Relaxed structures from a DFT study of the aqueous cleavage of the Si-Si bond of Si(OH)3-SiH3 (a cluster model of silicon) by water (helped by H3PO4); 3 further explicit waters

They can include metastable forms and fragments. Learned potentials proposed many of the starting structures.

The reactants' complex (17 H, 11 O, 1 P and 2 Si atoms, singlet), relaxed in B3LYP-D4 in a continuum of water:
31
pbc="F F F"
O 2.324 -0.356 -0.9
Si 1.11 -1.427 -1.161
O -0.079 -0.843 -2.129
O 0.409 -1.85 0.287
Si 2.028 -3.29 -2.232
O 2.088 1.483 1.11
O -3.944 0.306 0.846
P -2.393 0.109 0.524
O -2.196 -1.456 0.732
O -1.649 0.877 1.596
O -2.08 0.478 -0.903
O -0.891 2.796 -1.542
O 0.666 -0.321 2.489
O -0.142 2.798 0.891
H 2.256 0.357 -0.218
H -0.381 2.91 -0.107
H 0.669 -1.389 1.126
H 0.989 -4.334 -2.438
H 2.584 -2.917 -3.56
H 3.124 -3.877 -1.415
H 1.75 0.844 1.789
H 2.885 1.894 1.479
H -4.545 -0.048 0.169
H -1.257 -1.741 0.539
H -0.831 -0.341 -1.713
H -1.421 1.966 -1.4
H -1.535 3.488 -1.761
H 0.681 -0.643 3.402
H -0.225 0.082 2.34
H -0.781 2.052 1.218
H 0.787 2.392 0.943

The products' complex (17 H, 11 O, 1 P and 2 Si atoms, singlet), relaxed in B3LYP-D4 in a continuum of water:
31
pbc="F F F"
O -2.53 0.617 0.845
Si -1.593 -0.697 0.983
O -1.916 -1.43 2.405
O -0.029 -0.242 0.827
Si 1.443 0.45 3.585
O -0.15 -1.61 -2.334
O 0.826 1.977 -0.277
P 1.317 1.706 -1.751
O 0.13 0.973 -2.498
O 2.524 0.697 -1.685
O 1.694 2.965 -2.419
O -2.438 1.816 -1.547
O 1.854 -1.573 -0.517
O -1.837 -1.82 -0.195
H 2.125 1.181 2.493
H -1.907 -0.908 3.221
H 0.666 -0.86 0.481
H 1.529 -1.012 3.356
H 0.024 0.87 3.679
H 2.119 0.771 4.869
H -0.873 -1.782 -1.685
H -0.389 -2.07 -3.153
H 0.459 1.171 0.2
H -1.574 1.575 -1.941
H 2.359 -0.175 -1.208
H -2.426 2.784 -1.495
H -2.504 1.117 -0.019
H 2.464 -2.283 -0.267
H 1.282 -1.911 -1.244
H -2.699 -2.257 -0.274
H 0.052 -0.039 -2.435

An intermediate (17 H, 11 O, 1 P and 2 Si atoms, singlet), relaxed in B3LYP-D4 in a continuum of water:
31
pbc="F F F"
O -0.408 0.452 1.118
Si -1.747 -0.249 -0.029
O -1.554 1.228 -0.844
O -2.618 -0.383 1.401
Si -3.512 -1.086 -1.494
O 1.953 -1.457 -0.695
O 1.766 1.697 0.337
P 1.959 1.906 -1.147
O 2.418 0.7 -1.926
O 0.619 2.514 -1.757
O 3.03 3.05 -1.45
O -0.63 -1.483 -0.394
O 2.832 -0.548 1.527
O 0.555 -1.105 3.074
H -0.11 -0.14 1.861
H -2.175 1.358 -1.576
H -3.5 -0.769 1.304
H -4.771 -1.435 -0.766
H -3.121 -2.326 -2.234
H -3.916 -0.102 -2.547
H 2.859 3.893 -0.997
H 2.343 -1.217 0.23
H 0.409 0.926 0.769
H 0.433 -0.782 3.981
H -0.202 2.061 -1.409
H -0.967 -2.172 -0.986
H 0.945 -1.478 -0.569
H 2.581 0.356 1.219
H 2.142 -0.777 2.187
H 0.24 -2.023 3.082
H 2.148 -0.608 -1.268
